Relaxed structures from a DFT study of an O vacancy holding one H in amorphous InGaZnO4

They can include metastable forms and reference structures, such as a clean host or a free molecule. Learned potentials proposed many of the starting structures, and made any amorphous part.

A periodic cell (Ga24HIn24O95Zn24, charge +1), relaxed in r2SCAN:
168
Lattice="12.8387 0 0 0 12.8387 0 0 0 12.8387" pbc="T T T"
O 2.425 6.116 0.125
O 12.631 9.389 0.152
In 12.659 12.601 0.165
In 6.572 12.239 0.31
O 6.663 3.872 0.506
O 9.81 6.542 0.469
O 7.096 9.973 0.516
Zn 3.081 10.581 0.473
Zn 11.357 2.77 0.587
O 9.921 9.7 0.569
In 0.8 7.686 0.723
In 8.484 8.194 0.68
In 1.606 2.371 0.835
Ga 5.231 2.79 0.898
Zn 9.384 11.553 0.885
H 4.817 5.807 1.028
O 2.77 8.562 0.967
O 5.46 1.009 1.077
O 1.525 11.655 1.292
O 4.796 11.203 1.389
Zn 8.428 3.608 1.473
O 12.598 1.54 1.58
Ga 3.368 5.176 1.558
O 11.199 11.934 1.56
Zn 11.607 10.001 1.728
Zn 10.883 5.979 1.99
O 7.923 12.259 1.977
O 1.908 4.03 2.099
O 10.468 4.013 2.058
Zn 4.242 12.828 2.227
O 12.743 6.666 2.311
O 2.655 1.212 2.372
O 4.597 3.648 2.486
In 6.258 10.009 2.478
O 7.701 8.309 2.648
O 7.553 2.38 2.83
Ga 3.137 8.145 2.812
O 7.596 5.327 2.861
Ga 1.721 12.443 2.931
Zn 11.688 0.392 2.988
O 2.896 6.309 3.018
Zn 6.331 6.926 3.107
O 4.941 8.418 3.101
Ga 8.27 0.739 3.227
O 1.718 9.06 3.484
O 11.343 9.358 3.534
O 10.109 1.373 3.599
In 0.786 5.215 3.603
O 10.134 6.707 3.615
In 2.995 2.812 3.661
Ga 10.635 3.173 3.687
In 6.322 3.847 3.697
Zn 9.409 8.478 3.715
Zn 12.831 8.151 3.827
O 3.214 11.899 3.944
O 0.366 12.759 4.063
Ga 8.817 5.669 4.233
O 12.327 3.627 4.279
O 5.401 5.749 4.391
O 6.089 10.568 4.447
O 9.328 3.957 4.769
O 2.349 4.385 4.824
O 8.185 12.678 4.819
O 4.346 1.934 4.938
Zn 2.245 10.269 4.878
Ga 3.588 5.788 4.952
O 0.138 6.666 5.02
Zn 5.072 8.998 5.167
O 9.023 9.509 5.249
Zn 4.166 0.013 5.387
O 3.438 7.53 5.454
In 10.986 10.096 5.552
Zn 9.758 0.665 5.719
Ga 7.088 11.464 5.694
O 11.005 12.12 5.743
O 6.684 3.749 5.764
O 8.183 6.347 5.822
O 0.607 10.362 5.977
O 3.687 10.037 6.226
In 0.152 12.417 6.186
In 12.515 3.23 6.327
Ga 8.432 3.305 6.263
O 5.833 12.741 6.427
O 10.666 2.38 6.492
In 6.167 6.078 6.472
In 4.79 3.034 6.635
O 6.147 8.173 6.551
O 0.668 1.503 6.72
O 4.215 5.059 6.712
Zn 8.061 8.718 6.699
Ga 12.765 6.495 6.784
O 2.741 12.684 6.903
O 8.399 1.555 6.992
O 0.717 4.79 7.142
O 11.448 8.966 7.224
In 3.065 8.184 7.349
O 7.425 10.592 7.32
Zn 9.33 6.061 7.398
Ga 6.819 0.849 7.67
O 11.238 5.913 7.691
O 0.976 7.736 7.677
Ga 3.292 11.135 7.661
Ga 2.053 1.259 7.883
O 3.108 2.716 7.855
O 8.708 4.224 7.855
Ga 0.249 9.749 7.856
O 5.994 2.423 8.191
O 12.54 11.545 8.216
In 2.412 4.605 8.315
O 8.868 7.736 8.288
Zn 5.99 9.71 8.276
In 9.992 2.257 8.469
O 2.129 9.917 8.473
O 6.222 5.936 8.646
O 2.997 6.489 8.826
O 4.572 8.519 8.9
Zn 10.515 8.752 8.918
O 4.552 11.203 8.971
O 11.924 3.141 9.095
Ga 11.766 4.984 9.2
O 7.122 0.092 9.293
In 7.009 3.918 9.3
Ga 4.739 6.735 9.406
O 10.274 0.445 9.478
O 1.373 0.773 9.514
Ga 1.012 7.552 9.599
Ga 11.381 11.825 9.579
O 0.546 5.754 9.712
O 12.608 8.963 9.711
O 10.019 10.518 9.818
Zn 5.338 12.661 10.022
O 8.687 2.682 10.084
O 7.131 9.347 10.091
In 8.092 11.293 10.061
In 8.051 7.385 10.178
Zn 3.534 9.854 10.165
O 2.253 3.678 10.339
O 10.646 5.216 10.629
O 3.995 1.042 10.675
In 0.171 2.147 10.657
O 5.388 3.857 10.685
O 7.803 5.342 10.782
Ga 2.438 0.061 10.897
O 10.033 8.035 10.887
Ga 3.864 2.904 10.953
O 2.012 8.217 11.024
O 4.571 6.52 11.223
Zn 0.739 9.972 11.235
O 6.1 11.415 11.331
O 12.133 11.399 11.272
In 9.488 1.204 11.381
Zn 9.223 4.146 11.365
O 2.433 11.126 11.355
In 1.205 5.097 11.623
Zn 10.867 9.755 11.665
Ga 10.848 6.644 11.783
Ga 6.204 9.469 11.77
O 11.513 1.272 11.864
O 4.401 9.242 11.876
O 8.581 12.318 12.027
O 1.42 0.96 12.127
In 6.12 5.428 12.094
O 7.011 7.562 12.132
O 12.601 6.541 12.201
Ga 3.423 7.659 12.163
O 0.204 3.475 12.375
O 9.443 2.854 12.776
O 3.608 3.135 12.825

A periodic cell (Ga24HIn24O95Zn24, charge +1), relaxed in HSE06:
168
Lattice="12.8387 0 0 0 12.8387 0 0 0 12.8387" pbc="T T T"
O 2.429 6.115 0.099
O 12.634 9.37 0.16
In 12.662 12.61 0.173
In 6.568 12.244 0.339
O 6.65 3.891 0.508
O 9.833 6.581 0.473
O 7.085 9.981 0.534
Zn 3.064 10.585 0.482
Zn 11.364 2.781 0.586
O 9.91 9.717 0.571
In 0.801 7.67 0.72
In 8.488 8.208 0.688
In 1.609 2.372 0.829
Ga 5.23 2.792 0.896
Zn 9.391 11.575 0.884
H 4.811 5.796 1.013
O 2.759 8.552 0.956
O 5.462 1.014 1.084
O 1.518 11.673 1.304
O 4.789 11.206 1.397
Zn 8.425 3.593 1.46
Ga 3.355 5.183 1.545
O 12.608 1.546 1.575
O 11.211 11.936 1.556
Zn 11.603 10.002 1.732
Zn 10.877 5.974 1.998
O 7.939 12.297 1.962
O 1.913 4.029 2.084
O 10.473 4.003 2.067
Zn 4.237 12.833 2.234
O 12.755 6.655 2.308
O 2.649 1.227 2.373
O 4.607 3.64 2.487
In 6.229 9.983 2.471
O 7.699 8.303 2.638
O 7.558 2.386 2.831
Ga 3.133 8.137 2.801
O 7.603 5.322 2.882
Ga 1.713 12.469 2.938
Zn 11.69 0.399 2.981
O 2.894 6.308 3.003
Zn 6.333 6.915 3.103
O 4.933 8.405 3.092
Ga 8.274 0.749 3.232
O 1.731 9.054 3.492
O 11.355 9.343 3.543
O 10.112 1.374 3.603
In 3.008 2.825 3.647
In 0.785 5.207 3.597
O 10.128 6.682 3.626
Ga 10.634 3.171 3.697
In 6.325 3.851 3.686
Zn 9.409 8.453 3.717
Zn 0.009 8.136 3.836
O 3.203 11.921 3.946
O 0.359 12.769 4.069
O 12.325 3.627 4.283
Ga 8.82 5.644 4.254
O 5.395 5.739 4.382
O 6.086 10.557 4.424
O 9.335 3.936 4.79
O 2.344 4.388 4.794
O 8.177 12.677 4.812
O 4.314 1.944 4.948
Ga 3.586 5.783 4.944
Zn 2.243 10.279 4.88
O 0.14 6.64 5.023
Zn 5.069 8.992 5.172
O 9.041 9.464 5.257
Zn 4.141 0.035 5.41
O 3.429 7.516 5.461
In 10.972 10.088 5.546
Zn 9.756 0.657 5.718
O 6.67 3.728 5.742
Ga 7.059 11.472 5.674
O 10.995 12.1 5.738
O 8.177 6.3 5.839
O 0.62 10.392 5.994
O 3.683 10.027 6.232
In 0.122 12.42 6.188
In 12.535 3.201 6.31
Ga 8.403 3.307 6.27
O 5.839 12.759 6.414
O 10.705 2.348 6.515
In 6.154 6.06 6.457
O 6.145 8.133 6.522
In 4.787 3.028 6.633
O 0.689 1.484 6.713
O 4.207 5.037 6.683
Zn 8.035 8.713 6.7
Ga 12.785 6.459 6.786
O 2.776 12.684 6.947
O 8.409 1.558 6.989
O 0.713 4.752 7.157
O 11.448 9.015 7.234
In 3.059 8.172 7.346
O 7.386 10.574 7.275
Zn 9.33 6.059 7.418
Ga 6.829 0.847 7.663
O 11.249 5.912 7.692
O 0.972 7.723 7.671
Ga 3.291 11.114 7.669
Ga 2.059 1.256 7.894
O 3.111 2.712 7.855
O 8.708 4.21 7.855
Ga 0.246 9.774 7.859
O 6.01 2.426 8.168
O 12.537 11.566 8.232
In 2.423 4.596 8.306
O 8.86 7.736 8.31
Zn 5.983 9.736 8.301
In 9.996 2.266 8.465
O 2.125 9.901 8.467
O 6.18 5.877 8.608
O 3.007 6.473 8.799
O 4.577 8.503 8.878
Zn 10.501 8.785 8.911
O 4.542 11.182 8.986
O 11.904 3.15 9.138
Ga 11.771 4.992 9.204
O 7.11 0.058 9.272
In 7.003 3.919 9.289
Ga 4.741 6.723 9.386
O 10.299 0.477 9.498
O 1.37 0.802 9.528
Ga 1.004 7.564 9.586
Ga 11.375 11.837 9.592
O 0.542 5.769 9.716
O 12.616 8.978 9.709
O 10.003 10.546 9.829
Zn 5.332 12.645 10.03
O 8.684 2.686 10.073
O 7.141 9.371 10.112
In 8.089 11.316 10.123
In 8.081 7.421 10.213
Zn 3.518 9.829 10.167
O 2.291 3.713 10.331
O 10.643 5.252 10.622
O 3.986 1.038 10.669
In 0.144 2.136 10.667
O 5.412 3.83 10.696
O 7.791 5.37 10.756
Ga 2.428 0.069 10.902
O 10.052 8.053 10.896
Ga 3.871 2.903 10.951
O 2.033 8.218 10.993
O 4.596 6.526 11.208
Zn 0.735 9.976 11.238
Zn 9.221 4.167 11.325
O 12.128 11.407 11.286
In 9.494 1.232 11.381
O 2.427 11.133 11.357
O 6.115 11.431 11.36
In 1.214 5.095 11.603
Zn 10.87 9.768 11.675
Ga 10.866 6.66 11.788
Ga 6.205 9.477 11.783
O 11.508 1.274 11.885
O 4.408 9.233 11.873
O 8.584 12.358 12.031
O 1.411 0.96 12.132
In 6.124 5.417 12.067
O 7.035 7.578 12.138
Ga 3.427 7.652 12.147
O 12.614 6.531 12.201
O 0.225 3.474 12.356
O 9.451 2.887 12.754
O 3.611 3.116 12.82

A periodic cell (Ga24HIn24O95Zn24, charge -1), relaxed in r2SCAN:
168
Lattice="12.8387 0 0 0 12.8387 0 0 0 12.8387" pbc="T T T"
O 2.29 6.143 0.107
O 12.668 9.416 0.134
In 12.677 12.58 0.137
In 6.681 12.311 0.299
O 6.663 3.846 0.351
Zn 3.181 10.585 0.41
O 9.75 6.602 0.489
O 9.954 9.739 0.503
O 7.079 10.093 0.543
Zn 11.328 2.765 0.61
In 0.783 7.698 0.708
In 8.453 8.315 0.694
O 5.477 1.069 0.85
In 1.608 2.348 0.836
Ga 5.203 2.866 0.805
Zn 9.412 11.591 0.872
O 2.784 8.554 0.962
H 4.613 5.442 1.22
O 1.579 11.653 1.27
O 12.596 1.516 1.548
Zn 8.379 3.583 1.477
O 4.749 11.258 1.487
O 11.232 11.935 1.548
Ga 3.132 5.253 1.553
Zn 11.615 10.002 1.687
Zn 4.197 0.15 1.925
Zn 10.858 5.986 1.978
O 7.966 12.26 2.038
O 1.879 3.987 2.145
O 10.506 4.008 2.088
O 12.746 6.638 2.31
O 2.633 1.173 2.405
In 6.247 10.061 2.495
O 4.694 3.315 2.56
Zn 6.335 6.832 2.643
O 7.74 8.398 2.68
O 7.702 5.188 2.842
Ga 3.14 8.203 2.801
O 7.625 2.359 2.886
Zn 11.732 0.396 2.964
O 2.778 6.378 3.047
Ga 1.77 12.332 2.962
O 4.929 8.465 3.11
Ga 8.34 0.732 3.263
O 1.708 9.088 3.485
O 11.368 9.355 3.49
O 10.176 1.364 3.647
O 10.145 6.696 3.634
In 3.011 2.787 3.7
Ga 10.642 3.181 3.721
In 6.33 3.829 3.697
In 0.758 5.233 3.705
Zn 9.431 8.489 3.69
Zn 0.011 8.134 3.769
O 0.361 12.676 4.047
O 3.124 11.811 4.11
Ga 8.824 5.653 4.237
O 12.338 3.614 4.329
O 5.44 5.788 4.259
O 6.158 10.549 4.498
O 2.399 4.417 4.824
O 9.386 3.97 4.87
Ga 3.645 5.823 4.876
O 8.256 12.684 4.864
Zn 2.286 10.184 4.955
O 4.194 1.931 5.135
O 0.086 6.722 5.053
Zn 5.083 8.984 5.128
O 9.18 9.454 5.298
Zn 4.122 0.004 5.415
O 3.502 7.538 5.477
In 11.144 10.008 5.555
Ga 7.104 11.522 5.703
Zn 9.837 0.639 5.752
O 6.638 3.759 5.768
O 8.162 6.358 5.809
O 11.029 12.028 5.857
O 0.619 10.312 6.004
In 0.193 12.396 6.178
Ga 8.362 3.318 6.282
O 3.735 9.962 6.295
In 12.502 3.226 6.387
In 6.159 6.146 6.446
O 5.831 12.753 6.423
O 10.716 2.274 6.558
O 6.174 8.26 6.604
Zn 8.105 8.716 6.646
O 0.718 1.496 6.669
In 4.719 3.142 6.727
O 4.265 5.18 6.69
Ga 12.622 6.721 6.826
O 8.38 1.572 6.986
O 2.756 12.648 6.997
O 0.6 4.874 7.127
O 11.651 8.679 7.145
O 7.533 10.644 7.32
Zn 9.275 6.04 7.396
In 3.237 8.036 7.448
Ga 6.773 0.922 7.652
O 1.14 7.665 7.712
Ga 3.341 11.084 7.692
O 11.166 5.986 7.772
Ga 2.05 1.254 7.901
O 3.011 2.783 7.901
O 8.693 4.215 7.88
Ga 0.37 9.689 7.886
O 5.997 2.482 8.207
O 8.893 7.771 8.233
O 12.611 11.483 8.203
Zn 5.944 9.535 8.273
In 2.178 4.596 8.415
In 9.922 2.272 8.495
O 2.204 9.871 8.527
O 6.342 6.033 8.661
Zn 10.648 8.598 8.878
O 4.656 11.088 8.943
O 4.598 8.268 9.048
O 11.863 3.153 9.103
O 2.966 6.344 9.062
O 7.12 0.102 9.247
Ga 11.665 4.995 9.234
In 8.257 11.244 9.292
O 10.173 0.358 9.405
In 6.928 4.02 9.387
O 1.303 0.751 9.5
Ga 11.428 11.83 9.53
Ga 1.124 7.501 9.621
O 10.133 10.45 9.584
O 0.454 5.755 9.749
Ga 4.741 6.293 9.667
O 12.684 8.913 9.678
O 7.132 9.555 9.927
O 4.863 4.198 10.048
In 7.95 7.433 10.048
Zn 5.352 12.621 10.011
O 8.604 2.695 10.117
Zn 3.595 9.784 10.171
O 1.982 3.579 10.375
O 3.954 1.096 10.482
In 0.164 2.17 10.665
O 10.56 5.172 10.684
Ga 3.742 2.966 10.812
O 10.06 8.035 10.791
Ga 2.442 0.074 10.852
O 7.664 5.414 10.938
O 2.027 8.207 11.081
Zn 0.765 9.966 11.219
O 12.108 11.366 11.235
O 2.442 11.137 11.303
In 9.449 1.185 11.37
Zn 9.064 4.168 11.448
O 4.711 6.494 11.514
O 5.83 11.527 11.471
Zn 10.831 9.752 11.581
In 1.048 5.093 11.671
Ga 6.251 9.687 11.682
O 11.498 1.228 11.793
Ga 10.749 6.651 11.782
O 7.163 7.934 11.912
O 4.438 9.285 11.905
O 1.43 0.946 12.116
O 8.582 12.355 12.091
O 12.492 6.553 12.243
Ga 3.481 7.684 12.19
O 0.138 3.45 12.455
O 3.573 3.082 12.701
O 9.44 2.838 12.8
In 6.418 5.963 12.757

A periodic cell (Ga24HIn24O95Zn24, charge -1), relaxed in HSE06:
168
Lattice="12.8387 0 0 0 12.8387 0 0 0 12.8387" pbc="T T T"
O 2.289 6.146 0.085
O 12.687 9.409 0.175
In 12.667 12.596 0.162
O 6.663 3.851 0.336
In 6.722 12.3 0.292
Zn 3.136 10.584 0.43
O 9.782 6.673 0.497
O 9.94 9.777 0.536
Zn 11.347 2.788 0.618
O 7.051 10.097 0.561
In 0.784 7.687 0.716
In 8.449 8.347 0.706
O 5.516 1.057 0.794
In 1.614 2.337 0.833
Ga 5.225 2.856 0.795
O 2.778 8.546 0.947
Zn 9.434 11.637 0.94
H 4.595 5.272 1.168
O 1.563 11.672 1.291
Zn 8.374 3.579 1.456
Ga 3.116 5.25 1.521
O 4.723 11.258 1.47
O 12.612 1.53 1.558
O 11.26 11.94 1.588
Zn 11.621 10.005 1.712
Zn 4.218 0.172 1.865
Zn 10.848 5.996 1.988
O 1.891 3.973 2.127
O 10.536 4.017 2.097
O 7.95 12.255 2.074
O 12.76 6.624 2.308
O 2.657 1.175 2.395
In 6.213 10.062 2.493
O 4.753 3.239 2.572
Zn 6.347 6.82 2.586
O 7.735 8.406 2.672
O 7.743 5.174 2.846
Ga 3.135 8.196 2.791
O 7.652 2.359 2.879
Zn 11.755 0.418 2.987
O 2.802 6.37 3.006
Ga 1.786 12.357 2.975
O 4.905 8.489 3.117
Ga 8.341 0.733 3.278
O 1.703 9.054 3.496
O 11.376 9.342 3.523
O 10.145 6.699 3.649
O 10.182 1.373 3.656
In 3.054 2.782 3.678
Ga 10.643 3.186 3.72
In 6.364 3.838 3.677
In 0.778 5.201 3.664
Zn 9.415 8.483 3.702
Zn 0.005 8.103 3.801
O 3.116 11.804 4.125
O 0.393 12.729 4.066
Ga 8.84 5.641 4.248
O 5.461 5.787 4.22
O 12.349 3.605 4.318
O 6.152 10.551 4.487
O 2.423 4.412 4.769
Ga 3.675 5.807 4.847
O 9.412 3.969 4.889
O 8.254 12.695 4.879
O 0.107 6.648 5.047
Zn 2.268 10.186 4.951
Zn 5.076 8.975 5.126
O 4.155 1.92 5.155
O 9.146 9.463 5.291
Zn 4.113 12.836 5.437
O 3.486 7.501 5.477
In 11.092 10.041 5.557
O 6.648 3.736 5.735
Ga 7.097 11.52 5.688
Zn 9.838 0.661 5.763
O 8.169 6.329 5.82
O 11.035 12.053 5.819
O 0.624 10.35 6.018
In 0.181 12.399 6.178
In 12.536 3.163 6.338
Ga 8.358 3.338 6.289
O 3.719 9.924 6.301
In 6.167 6.131 6.433
O 5.851 12.767 6.411
O 10.752 2.273 6.593
O 4.307 5.148 6.629
O 6.176 8.23 6.583
O 0.75 1.468 6.681
In 4.728 3.127 6.711
Zn 8.101 8.701 6.652
Ga 12.757 6.499 6.815
O 8.403 1.596 6.988
O 2.791 12.632 7.039
O 0.671 4.755 7.134
O 11.571 8.875 7.208
O 7.5 10.621 7.3
Zn 9.319 6.044 7.392
In 3.175 8.003 7.427
Ga 6.793 0.937 7.632
O 11.226 5.952 7.735
O 1.082 7.628 7.705
Ga 3.313 11.039 7.694
Ga 2.072 1.233 7.919
O 3.043 2.753 7.917
O 8.709 4.224 7.881
Ga 0.307 9.744 7.89
O 6.026 2.502 8.174
Zn 5.894 9.481 8.243
O 12.59 11.542 8.232
O 8.896 7.75 8.25
In 9.925 2.321 8.504
In 2.205 4.531 8.477
O 2.155 9.837 8.503
O 6.314 6 8.64
Zn 10.606 8.681 8.894
O 2.979 6.301 8.997
O 4.543 8.242 9.007
O 4.619 11.049 8.952
O 7.106 0.089 9.213
O 11.838 3.182 9.184
Ga 11.657 5.015 9.258
In 8.151 11.192 9.268
O 10.231 0.465 9.45
In 6.905 4.025 9.397
O 1.299 0.776 9.517
Ga 11.396 11.879 9.549
Ga 4.731 6.308 9.637
Ga 1.067 7.526 9.612
O 10.057 10.539 9.617
O 0.461 5.756 9.748
O 12.665 8.939 9.697
O 7.089 9.488 9.884
Zn 5.336 12.585 10
O 8.589 2.725 10.119
O 4.862 4.156 10.074
In 7.968 7.429 10.067
Zn 3.545 9.75 10.161
O 1.99 3.564 10.405
O 3.941 1.054 10.49
In 0.15 2.165 10.687
O 10.518 5.278 10.657
Ga 3.75 2.924 10.83
O 10.05 8.101 10.807
Ga 2.415 0.062 10.859
O 7.635 5.445 10.932
O 2.041 8.199 11.037
Zn 0.718 9.968 11.242
O 2.408 11.129 11.308
O 12.068 11.385 11.259
In 9.467 1.237 11.377
Zn 9.062 4.215 11.421
O 5.978 11.511 11.417
O 4.713 6.512 11.482
Zn 10.746 9.84 11.593
In 1.045 5.099 11.665
Ga 6.247 9.666 11.682
O 11.505 1.248 11.842
Ga 10.761 6.723 11.787
O 7.198 7.965 11.917
O 4.435 9.293 11.883
O 1.417 0.937 12.126
O 12.505 6.571 12.222
Ga 3.479 7.693 12.166
O 8.63 12.45 12.185
O 0.159 3.462 12.455
O 3.582 3.018 12.708
O 9.467 2.904 12.777
In 6.394 5.986 12.768

A periodic cell (Ga24HIn24O95Zn24, charge +1), relaxed in r2SCAN:
168
Lattice="12.8387 0 0 0 12.8387 0 0 0 12.8387" pbc="T T T"
O 2.32 6.222 0.053
O 12.618 9.434 0.141
In 12.684 12.61 0.171
In 6.622 12.158 0.317
O 6.675 3.841 0.467
O 9.771 6.505 0.46
O 7.087 9.94 0.513
Zn 3.083 10.603 0.463
Zn 11.378 2.767 0.601
O 9.923 9.67 0.584
In 0.75 7.722 0.708
In 8.464 8.171 0.668
In 1.658 2.383 0.833
Ga 5.307 2.67 0.768
Zn 9.429 11.534 0.887
O 2.741 8.603 0.955
O 5.538 0.922 1.074
O 1.551 11.685 1.293
O 4.802 11.162 1.402
Zn 8.441 3.613 1.465
Ga 3.326 5.428 1.455
O 12.646 1.548 1.592
O 11.228 11.943 1.569
Zn 11.608 10.006 1.74
Zn 10.876 5.981 1.975
O 7.974 12.197 1.996
O 10.485 4.013 2.052
O 2.015 4.054 2.086
H 4.764 4.329 2.218
Zn 4.283 12.798 2.239
O 12.717 6.679 2.289
O 2.713 1.224 2.381
In 6.247 9.954 2.486
O 4.867 3.381 2.558
O 7.665 8.246 2.64
O 7.643 2.319 2.806
Ga 3.096 8.209 2.81
O 7.606 5.275 2.859
Ga 1.756 12.466 2.932
Zn 11.734 0.402 2.997
O 2.762 6.397 3.031
Zn 6.266 6.84 3.055
O 4.912 8.386 3.111
Ga 8.342 0.682 3.224
O 1.684 9.131 3.482
O 11.326 9.367 3.538
O 10.157 1.361 3.631
In 0.809 5.238 3.577
O 10.133 6.728 3.598
In 3.018 2.828 3.666
Ga 10.642 3.174 3.678
Zn 9.381 8.49 3.699
In 6.531 3.73 3.842
Zn 12.823 8.164 3.825
O 3.245 11.914 3.951
O 0.411 12.779 4.077
Ga 8.825 5.691 4.22
O 12.329 3.651 4.273
O 5.389 5.636 4.364
O 6.089 10.549 4.448
O 9.296 3.952 4.73
O 2.363 4.392 4.818
O 8.193 12.674 4.838
Zn 2.24 10.303 4.887
O 4.357 1.96 4.97
Ga 3.597 5.782 4.968
O 0.136 6.674 5.005
Zn 5.064 8.985 5.171
O 9.001 9.526 5.232
Zn 4.177 0.035 5.397
O 3.462 7.52 5.472
In 10.966 10.115 5.543
Ga 7.088 11.451 5.692
O 11.015 12.142 5.732
Zn 9.75 0.664 5.755
O 8.187 6.341 5.816
O 6.755 3.736 5.888
O 0.593 10.369 5.974
O 3.678 10.04 6.224
In 0.162 12.423 6.189
Ga 8.557 3.309 6.322
In 12.499 3.257 6.318
O 5.843 12.743 6.429
O 10.609 2.477 6.511
In 6.175 6.068 6.478
O 6.152 8.158 6.545
O 0.621 1.522 6.743
In 4.797 3.036 6.681
O 4.236 5.059 6.731
Zn 8.058 8.72 6.692
Ga 12.767 6.499 6.768
O 2.716 12.699 6.896
O 8.422 1.542 7.038
O 0.728 4.802 7.121
O 11.421 8.982 7.212
O 7.421 10.584 7.32
Zn 9.329 6.075 7.398
In 3.05 8.192 7.354
Ga 6.828 0.844 7.681
O 11.238 5.906 7.663
O 0.958 7.75 7.67
Ga 3.279 11.147 7.651
Ga 0.226 9.758 7.84
Ga 2.027 1.272 7.885
O 3.091 2.723 7.871
O 8.742 4.243 7.916
O 5.985 2.399 8.236
O 12.526 11.553 8.21
In 2.389 4.608 8.334
O 8.863 7.74 8.282
Zn 5.981 9.704 8.271
In 10 2.261 8.523
O 2.108 9.935 8.46
O 6.238 5.963 8.668
O 2.985 6.489 8.822
O 4.558 8.518 8.892
Zn 10.493 8.762 8.918
O 4.548 11.198 8.95
O 11.925 3.152 9.107
Ga 11.732 4.993 9.189
O 7.132 0.073 9.297
In 7.002 3.914 9.32
Ga 4.725 6.735 9.406
O 10.287 0.452 9.502
O 1.339 0.776 9.507
Ga 0.968 7.573 9.59
Ga 11.384 11.829 9.585
O 0.518 5.768 9.687
O 12.562 8.975 9.7
O 10.021 10.522 9.825
Zn 5.347 12.639 10.017
O 8.665 2.665 10.116
O 7.117 9.321 10.071
Zn 3.515 9.87 10.143
In 8.086 11.268 10.064
In 8.005 7.349 10.154
O 2.219 3.676 10.354
O 3.979 1.023 10.584
O 10.607 5.214 10.613
In 0.17 2.156 10.673
O 5.341 3.876 10.664
O 7.762 5.326 10.818
Ga 2.424 0.067 10.875
Ga 3.844 2.874 10.911
O 9.974 8.04 10.893
O 1.995 8.282 10.97
O 4.526 6.541 11.228
Zn 0.73 9.998 11.214
O 2.425 11.141 11.346
O 6.123 11.39 11.318
O 12.134 11.416 11.273
In 9.491 1.191 11.409
Zn 9.192 4.142 11.388
In 1.135 5.115 11.601
Zn 10.859 9.751 11.667
Ga 10.794 6.644 11.768
Ga 6.197 9.438 11.754
O 11.519 1.28 11.887
O 4.387 9.276 11.857
O 8.606 12.287 12.036
O 1.427 0.974 12.118
In 6.047 5.425 12.12
O 6.973 7.554 12.125
Ga 3.385 7.721 12.129
O 12.551 6.591 12.158
O 0.207 3.485 12.402
O 9.457 2.846 12.788
O 3.655 2.947 12.787
